Relaxed structures from a DFT study of interstitial H near the interface of Al2O3 on 4H-SiC(0001)

They can include metastable forms and reference structures, such as a clean host or a free molecule. Learned potentials proposed many of the starting structures, and made any amorphous part.

A periodic cell (Al50C75H5O81Si75, charge -1), relaxed in r2SCAN:
286
Lattice="11.0974 0 0 -0.4268 11.0892 0 0.2194 0.2714 24.2736" pbc="T T T"
C 8.168 0.784 0.12
C 10.316 3.066 0.22
C 7.305 3.733 0.212
C 4.272 4.422 0.168
C 6.478 6.642 0.218
C 0.431 8.19 0.203
C 5.578 9.615 0.172
C 0.048 0.078 0.283
C 5.165 1.502 0.311
C 3.422 7.496 0.266
C 8.674 8.9 0.25
C 2.579 10.46 0.277
C 2.202 2.319 0.37
C 1.284 5.22 0.373
C 9.451 5.965 0.425
Si 6.474 0.251 0.807
Si 8.596 2.508 0.796
Si 5.598 3.256 0.845
Si 4.732 6.174 0.766
Si 6.888 8.388 0.784
Si 0.448 1.826 0.885
Si 7.721 5.436 0.907
Si 1.698 7 0.868
Si 3.915 9.191 0.897
Si 0.861 9.886 0.877
Si 8.992 10.669 0.854
Si 3.482 1.056 0.981
Si 2.628 4.036 0.996
Si 9.908 7.684 0.99
Si 10.697 4.728 1.056
C 6.46 0.283 2.723
C 8.591 2.511 2.725
C 5.595 3.257 2.748
C 4.729 6.211 2.696
C 6.908 8.428 2.695
C 9.015 10.657 2.75
C 3.465 1.042 2.822
C 0.482 1.792 2.775
C 2.61 4.004 2.833
C 7.724 5.46 2.788
C 1.745 6.954 2.767
C 9.878 7.694 2.84
C 3.883 9.19 2.764
C 0.901 9.918 2.758
C 10.711 4.731 2.883
Si 5.189 7.936 3.35
Si 1.748 0.545 3.417
Si 9.861 1.292 3.395
Si 6.882 2.015 3.37
Si 3.905 2.773 3.436
Si 8.989 4.226 3.438
Si 6.008 4.987 3.403
Si 3.039 5.737 3.409
Si 8.156 7.193 3.409
Si 2.174 8.686 3.403
Si 10.293 9.43 3.418
Si 7.309 10.15 3.376
Si 4.334 10.889 3.426
Si 0.904 3.5 3.461
Si 0.061 6.469 3.476
C 5.215 7.947 5.231
C 1.751 0.551 5.305
C 9.864 1.293 5.295
C 6.875 2.019 5.277
C 3.898 2.757 5.316
C 0.903 3.498 5.335
C 9.003 4.238 5.321
C 6.003 4.998 5.295
C 3.032 5.689 5.275
C 0.075 6.469 5.345
C 8.164 7.201 5.301
C 2.151 8.707 5.268
C 10.289 9.433 5.304
C 7.308 10.156 5.277
C 4.316 10.873 5.306
Si 6.443 0.287 5.913
Si 3.473 1.024 5.925
Si 0.475 1.777 5.937
Si 8.573 2.515 5.927
Si 5.606 3.271 5.919
Si 2.617 3.996 5.933
Si 10.723 4.745 5.946
Si 7.713 5.479 5.925
Si 9.877 7.695 5.93
Si 6.88 8.432 5.913
Si 0.901 9.913 5.926
Si 9.005 10.656 5.919
Si 4.697 6.271 5.953
Si 1.834 6.977 5.973
Si 3.876 9.089 5.955
H 3.477 7.462 6.572
C 6.452 0.295 7.804
C 3.462 1.048 7.812
C 0.48 1.773 7.823
C 8.574 2.515 7.818
C 5.614 3.258 7.811
C 2.618 4.002 7.825
C 10.717 4.728 7.831
C 7.744 5.483 7.811
C 9.86 7.707 7.811
C 6.867 8.432 7.812
C 0.91 9.902 7.819
C 9.006 10.657 7.807
C 4.783 6.19 7.851
C 1.721 6.937 7.863
C 3.9 9.221 7.861
Si 8.141 0.788 8.439
Si 5.179 1.534 8.425
Si 2.194 2.278 8.445
Si 10.284 3 8.438
Si 4.336 4.487 8.449
Si 9.444 5.983 8.446
Si 3.469 7.45 8.381
Si 8.573 8.928 8.441
Si 10.725 11.129 8.435
Si 7.313 3.775 8.454
Si 1.326 5.222 8.467
Si 6.467 6.699 8.469
Si 0.469 8.174 8.462
Si 5.598 9.668 8.473
Si 2.613 10.421 8.463
C 8.119 0.782 10.341
C 5.177 1.548 10.304
C 10.271 2.987 10.325
C 4.327 4.481 10.348
C 9.46 6 10.324
C 3.457 7.442 10.342
C 8.573 8.937 10.326
C 10.725 11.118 10.323
C 2.197 2.279 10.362
C 7.324 3.796 10.377
C 1.331 5.201 10.375
C 6.473 6.702 10.363
C 0.482 8.169 10.361
C 5.591 9.654 10.386
C 2.605 10.427 10.373
Si 0.475 1.762 10.906
Si 8.555 2.502 10.899
Si 5.622 3.266 10.925
Si 10.697 4.728 10.949
Si 4.755 6.223 10.944
Si 8.996 10.655 10.911
Si 6.406 0.294 10.987
Si 3.487 1.066 10.964
Si 2.625 4.001 10.952
Si 7.791 5.538 11.043
Si 1.764 6.922 10.96
Si 9.86 7.723 10.967
Si 6.875 8.421 11.013
Si 3.873 9.154 10.955
Si 0.904 9.888 10.96
H 0.502 1.712 12.383
H 4.721 6.183 12.441
O 10.594 4.67 12.536
O 9.073 10.738 12.55
O 6.183 0.359 12.625
O 3.634 1.161 12.648
O 8.433 2.443 12.566
O 5.615 3.198 12.602
O 2.773 4.016 12.639
O 1.835 6.873 12.637
O 9.748 7.898 12.627
O 6.917 8.283 12.615
O 3.744 9.255 12.62
O 0.881 9.701 12.613
O 8.024 5.685 12.683
Al 4.244 10.831 13.475
Al 4.021 2.917 13.558
Al 8.125 7.429 13.565
Al 9.562 1.064 13.746
Al 9.344 4.133 13.65
Al 2.018 8.496 13.667
Al 10.164 9.449 13.689
Al 6.903 2.362 13.75
Al 2.551 5.44 13.917
O 10.316 2.641 14.139
O 10.472 11.138 14.42
O 7.962 1.035 14.613
O 5.138 1.965 14.646
O 7.733 3.773 14.6
O 8.703 8.915 14.627
O 2.718 10.154 14.608
O 3.935 4.411 14.73
O 2.879 7.1 14.732
O 0.475 8.778 14.78
O 2.024 1.688 14.889
Al 1.089 11.059 14.864
Al 0.701 2.818 15.049
O 1.266 4.567 14.96
O 9.758 5.249 15.051
O 5.152 10.47 15.14
O 7.617 6.829 15.246
Al 7.939 5.144 15.728
Al 6.684 11.188 15.782
Al 0.136 5.506 15.973
Al 3.822 9.624 16.067
Al 4.735 1.389 16.248
Al 8.143 8.391 16.224
Al 4.438 4.409 16.415
Al 2.839 7.174 16.488
O 10.951 2.405 16.633
O 0.973 6.902 16.63
Al 0.369 8.63 16.604
O 0.583 10.681 16.617
O 6.226 4.396 16.764
O 4.533 8.01 16.824
O 6.394 1.388 16.899
O 2.314 8.893 16.86
O 7.363 10.02 16.902
O 3.47 11.131 17.031
O 4.048 2.789 17.137
O 9.699 8.465 17.157
O 8.879 5.071 17.319
O 3.25 5.546 17.27
Al 0.227 0.952 17.548
O 0.339 4.717 17.634
Al 6.842 2.957 17.692
Al 10.03 3.581 17.749
O 7.285 7.451 17.721
Al 1.917 10.456 17.856
O 8.521 2.633 18.084
Al 5.621 7.781 18.21
O 1.837 1.117 18.367
Al 1.872 5.182 18.411
Al 8.638 6.483 18.361
O 9.65 11.238 18.534
Al 3.274 2.127 18.578
O 0.578 9.071 18.617
Al 7.117 10.316 18.685
O 5.536 9.488 18.887
Al 9.897 9.078 18.985
O 10.62 2.635 19.236
O 2.373 3.569 19.201
Al 9.143 1.472 19.397
O 6.155 3.463 19.358
O 9.821 7.239 19.423
O 2.679 10.022 19.363
O 4.596 1.194 19.473
O 5.353 6.462 19.52
O 7.363 0.816 19.551
O 8.18 9.299 19.609
O 1.688 6.444 19.682
Al 4.3 10.475 19.672
O 8.128 5.511 19.765
Al 1.778 8.424 19.83
Al 6.467 5.119 19.946
Al 1.005 2.844 20.108
Al 5.916 2.049 20.455
O 3.388 8.141 20.586
Al 9.43 6.283 20.925
O 10.204 9.711 20.924
O 1.514 1.368 21.027
Al 4.42 6.9 21.073
O 9.613 1.168 21.195
O 0.674 4.183 21.184
Al 1.503 5.812 21.43
Al 8.522 9.188 21.407
O 4.518 10.332 21.434
Al 11.15 0.266 21.48
O 1.364 9.076 21.519
O 4.42 2.556 21.599
O 3.418 5.47 21.596
O 11.019 6.841 21.733
O 8.283 7.397 21.71
O 7.203 2.34 21.788
O 6.444 5.147 21.782
O 5.734 7.884 21.849
O 9.248 4.688 22.012
Al 3.024 9.334 22.037
O 7.275 10.363 21.963
Al 2.977 1.44 22.12
Al 8.261 0.946 22.385
Al 7.655 3.956 22.524
Al 0.002 8.509 22.541
Al 5.759 9.603 22.485
Al 3.934 4.062 22.617
Al 6.885 6.787 22.57
Al 10.842 4.199 22.738
O 2.747 10.958 23.02
O 0.381 0.371 23.131
O 3.516 8.026 23.105
O 9.379 9.151 23.105
O 2.594 2.817 23.164
O 1.226 5.254 23.215
H 5.361 1.766 23.491
H 9.72 6.284 23.611

A periodic cell (Al50C75H5O81Si75, charge -1), relaxed in r2SCAN:
286
Lattice="11.0974 0 0 -0.4268 11.0892 0 0.2194 0.2714 24.2736" pbc="T T T"
C 8.17 0.784 0.121
C 10.319 3.066 0.22
C 7.308 3.733 0.207
C 4.274 4.424 0.168
C 6.479 6.644 0.218
C 0.429 8.195 0.199
C 5.578 9.615 0.177
C 0.049 0.079 0.292
C 5.167 1.502 0.306
C 3.423 7.498 0.268
C 8.67 8.901 0.258
C 2.579 10.461 0.277
C 2.205 2.322 0.372
C 1.286 5.223 0.371
C 9.458 5.967 0.416
Si 6.476 0.253 0.808
Si 8.598 2.509 0.796
Si 5.601 3.256 0.841
Si 4.733 6.175 0.766
Si 6.883 8.387 0.794
Si 0.451 1.828 0.889
Si 7.73 5.438 0.896
Si 1.695 7.004 0.862
Si 3.916 9.191 0.9
Si 0.864 9.884 0.883
Si 8.992 10.67 0.858
Si 3.484 1.055 0.974
Si 2.631 4.041 1.001
Si 9.907 7.686 0.987
Si 10.701 4.728 1.054
C 6.462 0.285 2.723
C 8.594 2.511 2.724
C 5.598 3.257 2.74
C 4.731 6.212 2.697
C 6.899 8.426 2.712
C 3.465 1.039 2.81
C 0.486 1.795 2.779
C 2.615 4.013 2.84
C 7.735 5.461 2.772
C 1.74 6.961 2.758
C 9.875 7.696 2.838
C 3.884 9.189 2.771
C 0.906 9.914 2.772
C 9.015 10.657 2.754
C 10.716 4.73 2.881
Si 1.751 0.547 3.418
Si 9.863 1.294 3.399
Si 6.883 2.02 3.379
Si 3.907 2.769 3.428
Si 8.994 4.225 3.434
Si 6.022 4.986 3.381
Si 3.036 5.754 3.409
Si 8.154 7.192 3.407
Si 5.178 7.929 3.372
Si 2.18 8.68 3.411
Si 10.292 9.43 3.419
Si 7.308 10.15 3.382
Si 4.337 10.896 3.413
Si 0.913 3.503 3.477
Si 0.056 6.468 3.461
C 1.753 0.544 5.305
C 9.868 1.295 5.297
C 6.869 2.031 5.282
C 3.892 2.725 5.285
C 0.931 3.508 5.344
C 9.013 4.237 5.319
C 6.057 4.996 5.254
C 3.011 5.764 5.275
C 0.049 6.467 5.336
C 8.157 7.205 5.299
C 5.169 7.919 5.276
C 2.181 8.684 5.303
C 10.294 9.431 5.306
C 7.304 10.151 5.28
C 4.323 10.887 5.299
Si 6.455 0.305 5.913
Si 3.467 1.032 5.921
Si 0.485 1.788 5.937
Si 8.568 2.515 5.927
Si 5.564 3.306 5.947
Si 10.731 4.728 5.947
Si 7.731 5.478 5.92
Si 1.758 6.961 5.941
Si 9.861 7.702 5.93
Si 6.864 8.425 5.919
Si 3.902 9.157 5.922
Si 0.905 9.912 5.932
Si 9.007 10.658 5.919
Si 2.696 4.025 5.972
Si 4.731 6.15 5.955
H 4.316 4.498 6.58
C 6.449 0.285 7.803
C 3.466 1.044 7.812
C 0.48 1.767 7.824
C 8.582 2.514 7.819
C 5.648 3.234 7.842
C 10.712 4.736 7.832
C 7.733 5.484 7.81
C 1.761 6.948 7.832
C 9.865 7.705 7.81
C 6.877 8.435 7.812
C 3.888 9.179 7.822
C 0.909 9.902 7.819
C 9.008 10.656 7.807
C 2.57 3.987 7.863
C 4.76 6.269 7.854
Si 8.141 0.787 8.439
Si 5.185 1.531 8.435
Si 10.289 2.998 8.439
Si 4.328 4.494 8.355
Si 9.435 5.983 8.447
Si 8.577 8.931 8.441
Si 10.722 11.13 8.435
Si 2.186 2.271 8.457
Si 7.321 3.769 8.464
Si 1.323 5.22 8.47
Si 6.461 6.714 8.469
Si 3.468 7.456 8.466
Si 0.476 8.174 8.453
Si 5.598 9.656 8.461
Si 2.613 10.415 8.452
C 8.119 0.781 10.34
C 5.175 1.544 10.31
C 10.275 2.986 10.326
C 4.33 4.486 10.319
C 9.459 6.001 10.324
C 8.572 8.937 10.324
C 10.726 11.116 10.323
C 2.198 2.274 10.372
C 7.33 3.797 10.384
C 1.328 5.209 10.377
C 6.472 6.7 10.361
C 3.451 7.444 10.368
C 0.482 8.166 10.353
C 5.585 9.652 10.377
C 2.61 10.422 10.364
Si 0.476 1.76 10.911
Si 8.557 2.502 10.9
Si 5.617 3.274 10.911
Si 2.638 4.006 10.938
Si 10.696 4.728 10.949
Si 4.76 6.205 10.942
Si 8.996 10.655 10.91
Si 6.404 0.294 10.986
Si 3.488 1.064 10.966
Si 7.791 5.538 11.045
Si 1.75 6.92 10.974
Si 9.858 7.723 10.964
Si 6.873 8.419 11.009
Si 3.876 9.161 10.965
Si 0.906 9.885 10.954
H 0.492 1.704 12.388
H 4.721 6.189 12.439
O 10.592 4.672 12.536
O 9.072 10.737 12.549
O 6.186 0.35 12.624
O 8.439 2.436 12.569
O 5.617 3.198 12.595
O 2.779 4.022 12.632
O 1.827 6.876 12.644
O 9.749 7.902 12.623
O 6.915 8.289 12.612
O 3.748 9.258 12.624
O 0.885 9.697 12.606
O 3.634 1.156 12.651
O 8.022 5.694 12.684
Al 4.247 10.836 13.478
Al 4.028 2.923 13.55
Al 8.122 7.431 13.562
Al 9.562 1.067 13.744
Al 6.904 2.365 13.746
Al 9.348 4.132 13.654
Al 2.016 8.498 13.672
Al 10.162 9.451 13.686
Al 2.553 5.438 13.917
O 10.319 2.642 14.144
O 10.473 11.138 14.417
O 7.962 1.037 14.613
O 5.14 1.966 14.642
O 7.734 3.776 14.597
O 8.702 8.916 14.625
O 2.716 10.154 14.61
O 3.937 4.411 14.729
O 2.88 7.1 14.732
O 0.473 8.781 14.779
O 2.024 1.686 14.896
Al 1.088 11.06 14.867
O 1.268 4.566 14.961
Al 0.703 2.817 15.053
O 9.759 5.251 15.052
O 5.151 10.473 15.143
O 7.616 6.831 15.245
Al 7.938 5.146 15.726
Al 6.685 11.191 15.782
Al 0.137 5.506 15.973
Al 3.821 9.626 16.069
Al 4.734 1.39 16.245
Al 8.143 8.392 16.223
Al 4.438 4.41 16.414
Al 2.839 7.175 16.488
O 10.952 2.406 16.636
O 0.972 6.904 16.628
Al 0.368 8.631 16.603
O 0.581 10.681 16.619
O 6.227 4.397 16.762
O 4.532 8.012 16.826
O 6.393 1.39 16.898
O 2.313 8.894 16.861
O 7.364 10.022 16.902
O 3.468 11.134 17.03
O 4.048 2.79 17.135
O 9.699 8.468 17.156
O 8.879 5.071 17.317
O 3.25 5.547 17.269
Al 0.227 0.952 17.551
O 0.339 4.719 17.635
Al 6.842 2.958 17.691
O 7.286 7.452 17.721
Al 10.03 3.582 17.75
Al 1.917 10.457 17.857
O 8.521 2.634 18.084
Al 5.622 7.783 18.21
O 1.836 1.117 18.371
Al 1.873 5.181 18.412
Al 8.637 6.482 18.361
O 9.651 11.238 18.538
Al 3.275 2.126 18.576
O 0.578 9.073 18.62
Al 7.119 10.317 18.685
O 5.539 9.489 18.887
Al 9.897 9.076 18.984
O 10.62 2.635 19.238
O 2.374 3.568 19.201
Al 9.143 1.472 19.399
O 6.155 3.464 19.357
O 9.821 7.239 19.421
O 2.682 10.022 19.361
O 4.597 1.194 19.473
O 5.355 6.463 19.518
O 7.364 0.817 19.551
O 8.183 9.302 19.611
O 1.689 6.445 19.681
Al 4.303 10.475 19.673
O 8.129 5.51 19.764
Al 1.781 8.424 19.829
Al 6.469 5.119 19.945
Al 1.006 2.844 20.108
Al 5.915 2.051 20.455
O 3.39 8.142 20.586
Al 9.432 6.283 20.924
O 10.204 9.708 20.937
O 1.512 1.37 21.032
Al 4.422 6.9 21.07
O 9.613 1.167 21.198
O 0.676 4.185 21.183
Al 1.503 5.815 21.429
Al 8.518 9.188 21.41
O 4.518 10.333 21.435
Al 11.15 0.267 21.487
O 1.366 9.076 21.516
O 4.419 2.558 21.599
O 3.419 5.472 21.596
O 11.019 6.844 21.732
O 8.282 7.396 21.707
O 7.203 2.34 21.787
O 6.446 5.148 21.781
O 5.735 7.885 21.849
O 9.25 4.687 22.01
Al 3.025 9.335 22.036
O 7.271 10.364 21.964
Al 2.978 1.443 22.122
Al 8.26 0.946 22.386
Al 7.658 3.956 22.521
Al -0.003 8.518 22.535
Al 5.757 9.602 22.489
Al 3.933 4.065 22.618
Al 6.885 6.787 22.57
Al 10.844 4.2 22.737
O 2.746 10.957 23.02
O 0.384 0.357 23.138
O 3.521 8.032 23.107
O 9.367 9.148 23.112
O 2.594 2.82 23.166
O 1.229 5.255 23.214
H 5.366 1.763 23.486
H 9.739 6.29 23.603

A periodic cell (Al50C75H5O81Si75, charge +1), relaxed in r2SCAN:
286
Lattice="11.0974 0 0 -0.4268 11.0892 0 0.2194 0.2714 24.2736" pbc="T T T"
C 8.165 0.789 0.118
C 10.313 3.07 0.216
C 7.301 3.738 0.209
C 4.269 4.43 0.171
C 6.472 6.648 0.219
C 0.423 8.2 0.199
C 5.574 9.621 0.173
C 0.043 0.083 0.287
C 5.162 1.509 0.311
C 3.417 7.506 0.276
C 8.662 8.906 0.256
C 2.576 10.469 0.277
C 2.201 2.327 0.37
C 1.279 5.226 0.371
C 9.445 5.971 0.421
Si 6.473 0.258 0.795
Si 8.592 2.512 0.783
Si 5.596 3.262 0.834
Si 4.728 6.181 0.753
Si 6.877 8.393 0.781
Si 8.985 10.675 0.847
Si 0.445 1.832 0.874
Si 7.716 5.44 0.894
Si 1.688 7.009 0.851
Si 3.913 9.202 0.889
Si 0.859 9.891 0.869
Si 3.479 1.065 0.975
Si 2.626 4.046 0.991
Si 10.69 4.73 1.04
Si 9.899 7.692 0.973
C 6.458 0.292 2.722
C 8.588 2.516 2.723
C 5.591 3.264 2.748
C 4.726 6.221 2.702
C 6.893 8.433 2.709
C 3.462 1.054 2.824
C 0.479 1.799 2.774
C 2.606 4.018 2.843
C 7.719 5.465 2.786
C 1.737 6.964 2.773
C 9.865 7.702 2.833
C 3.883 9.202 2.769
C 0.9 9.924 2.766
C 9.011 10.663 2.751
C 10.703 4.732 2.875
Si 5.176 7.944 3.349
Si 1.745 0.557 3.408
Si 9.856 1.298 3.388
Si 6.881 2.023 3.36
Si 3.903 2.784 3.429
Si 8.982 4.227 3.427
Si 6.007 4.989 3.382
Si 3.041 5.75 3.389
Si 0.034 6.469 3.429
Si 8.144 7.198 3.397
Si 2.179 8.701 3.377
Si 10.285 9.438 3.405
Si 7.304 10.158 3.37
Si 4.335 10.908 3.406
Si 0.897 3.505 3.451
C 1.751 0.557 5.302
C 9.86 1.298 5.293
C 6.872 2.029 5.275
C 3.892 2.778 5.318
C 0.9 3.505 5.333
C 8.998 4.242 5.319
C 6.007 4.994 5.288
C 3.027 5.747 5.302
C 0.026 6.465 5.322
C 8.144 7.206 5.295
C 5.169 7.947 5.267
C 2.184 8.711 5.286
C 10.29 9.435 5.298
C 7.302 10.159 5.276
C 4.319 10.904 5.3
Si 1.718 7.004 5.761
Si 6.455 0.303 5.913
Si 3.462 1.045 5.926
Si 0.469 1.777 5.936
Si 8.57 2.517 5.928
Si 5.604 3.267 5.923
Si 2.604 3.997 5.936
Si 10.709 4.726 5.947
Si 7.719 5.482 5.925
Si 4.753 6.235 5.922
Si 9.842 7.714 5.918
Si 6.872 8.441 5.917
Si 3.904 9.18 5.923
Si 0.894 9.93 5.921
Si 9.002 10.662 5.916
H 2.419 6.276 7.194
C 6.448 0.298 7.8
C 3.466 1.042 7.809
C 0.481 1.768 7.822
C 8.568 2.515 7.818
C 5.607 3.271 7.812
C 2.609 4.003 7.833
C 10.711 4.726 7.833
C 7.733 5.484 7.808
C 4.745 6.228 7.824
C 9.871 7.694 7.795
C 6.875 8.434 7.808
C 3.897 9.179 7.823
C 0.919 9.892 7.806
C 9.009 10.655 7.802
C 1.805 6.908 7.871
Si 8.143 0.787 8.445
Si 5.179 1.54 8.434
Si 10.276 2.985 8.448
Si 0.456 8.188 8.434
Si 8.581 8.932 8.443
Si 10.723 11.125 8.44
Si 2.194 2.265 8.456
Si 7.309 3.774 8.467
Si 4.33 4.493 8.462
Si 1.294 5.154 8.534
Si 9.433 5.977 8.454
Si 6.467 6.708 8.466
Si 3.531 7.484 8.525
Si 5.611 9.671 8.469
Si 2.618 10.415 8.46
C 8.126 0.778 10.339
C 5.179 1.549 10.303
C 10.274 2.979 10.328
C 9.458 5.993 10.321
C 6.469 6.702 10.349
C 0.499 8.144 10.316
C 8.582 8.932 10.317
C 10.735 11.106 10.321
C 2.202 2.274 10.363
C 7.321 3.794 10.382
C 4.328 4.488 10.355
C 1.327 5.191 10.401
C 3.472 7.446 10.393
C 5.595 9.657 10.373
C 2.618 10.417 10.36
Si 0.479 1.752 10.915
Si 8.554 2.499 10.911
Si 5.621 3.261 10.946
Si 0.917 9.871 10.95
Si 9.002 10.651 10.918
Si 6.413 0.298 10.991
Si 3.493 1.06 10.968
Si 2.63 3.989 10.977
Si 10.68 4.717 10.968
Si 7.786 5.538 11.048
Si 4.779 6.213 10.979
Si 1.759 6.914 10.986
Si 9.861 7.713 10.962
Si 6.882 8.423 11.007
Si 3.892 9.176 10.988
H 0.512 1.705 12.388
O 10.57 4.666 12.546
H 4.752 6.186 12.469
O 9.078 10.732 12.55
O 6.194 0.365 12.621
O 3.629 1.146 12.639
O 8.434 2.441 12.569
O 5.598 3.186 12.614
O 1.832 6.871 12.642
O 9.761 7.893 12.611
O 6.92 8.292 12.604
O 3.779 9.271 12.631
O 0.893 9.649 12.585
O 2.769 4.008 12.651
O 7.997 5.709 12.674
Al 4.264 10.845 13.502
Al 3.989 2.882 13.593
Al 8.119 7.43 13.569
Al 9.351 4.1 13.683
Al 2.001 8.485 13.7
Al 10.188 9.428 13.701
Al 9.579 1.04 13.764
Al 6.905 2.347 13.756
Al 2.559 5.425 13.955
O 10.334 2.62 14.137
O 10.522 11.126 14.39
O 7.973 1.021 14.611
O 5.128 1.912 14.638
O 7.733 3.764 14.598
O 8.711 8.91 14.617
O 2.713 10.16 14.604
O 3.937 4.39 14.744
O 2.882 7.091 14.736
O 0.469 8.732 14.779
O 2.065 1.735 14.86
Al 1.125 11.109 14.886
O 1.262 4.575 14.967
Al 0.711 2.83 15.06
O 9.759 5.232 15.059
O 5.17 10.439 15.136
O 7.621 6.825 15.241
Al 7.929 5.138 15.737
Al 6.693 11.176 15.784
Al 0.13 5.51 15.99
Al 3.834 9.617 16.071
Al 8.152 8.386 16.224
Al 4.748 1.391 16.269
Al 4.448 4.412 16.43
Al 2.847 7.172 16.498
O 10.967 2.399 16.63
O 0.984 6.895 16.649
Al 0.379 8.623 16.609
O 0.599 10.706 16.612
O 6.241 4.393 16.758
O 4.535 8.006 16.826
O 2.316 8.895 16.848
O 6.41 1.386 16.894
O 7.375 10.014 16.904
O 3.482 11.127 17.024
O 4.063 2.791 17.146
O 9.709 8.465 17.149
O 8.883 5.065 17.322
O 3.259 5.545 17.273
Al 0.24 0.963 17.578
O 0.342 4.711 17.641
Al 6.858 2.954 17.694
Al 10.039 3.575 17.75
O 7.295 7.447 17.717
Al 1.927 10.458 17.854
O 8.536 2.623 18.086
Al 5.632 7.781 18.206
O 1.857 1.118 18.378
Al 1.875 5.186 18.412
Al 8.645 6.479 18.363
O 9.666 11.22 18.547
Al 3.286 2.137 18.591
O 0.582 9.08 18.612
Al 7.122 10.313 18.686
O 5.544 9.484 18.887
Al 9.899 9.083 18.973
O 10.644 2.606 19.222
O 2.383 3.576 19.207
Al 9.152 1.46 19.398
O 6.166 3.461 19.354
O 9.825 7.245 19.421
O 2.694 10.01 19.352
O 4.606 1.193 19.474
O 5.36 6.459 19.512
O 7.37 0.814 19.554
O 8.187 9.302 19.612
O 1.691 6.45 19.68
Al 4.309 10.475 19.669
O 8.136 5.511 19.77
Al 1.783 8.428 19.826
Al 6.475 5.116 19.941
Al 1.017 2.844 20.108
Al 5.928 2.046 20.449
O 3.384 8.137 20.6
Al 9.434 6.29 20.922
O 1.521 1.371 21.037
O 10.207 9.699 20.955
Al 4.425 6.893 21.05
O 9.62 1.165 21.198
O 0.674 4.186 21.18
Al 1.504 5.82 21.422
Al 8.514 9.187 21.405
O 4.513 10.336 21.434
Al 11.159 0.266 21.482
O 1.368 9.096 21.514
O 4.426 2.561 21.6
O 3.419 5.476 21.599
O 11.022 6.848 21.736
O 8.283 7.398 21.715
O 7.206 2.341 21.791
O 6.441 5.146 21.781
O 5.724 7.882 21.853
O 9.248 4.692 22.017
Al 3.027 9.337 22.031
O 7.269 10.363 21.966
Al 2.989 1.445 22.117
Al 8.262 0.945 22.374
Al 7.656 3.958 22.513
Al -0.011 8.532 22.512
Al 5.753 9.602 22.478
Al 3.939 4.068 22.606
Al 6.881 6.786 22.562
Al 10.842 4.198 22.725
O 2.755 10.965 23.031
O 0.385 0.361 23.138
O 3.512 8.048 23.124
O 9.361 9.155 23.118
O 2.603 2.819 23.171
O 1.225 5.253 23.217
H 5.356 1.773 23.49
H 9.716 6.287 23.607
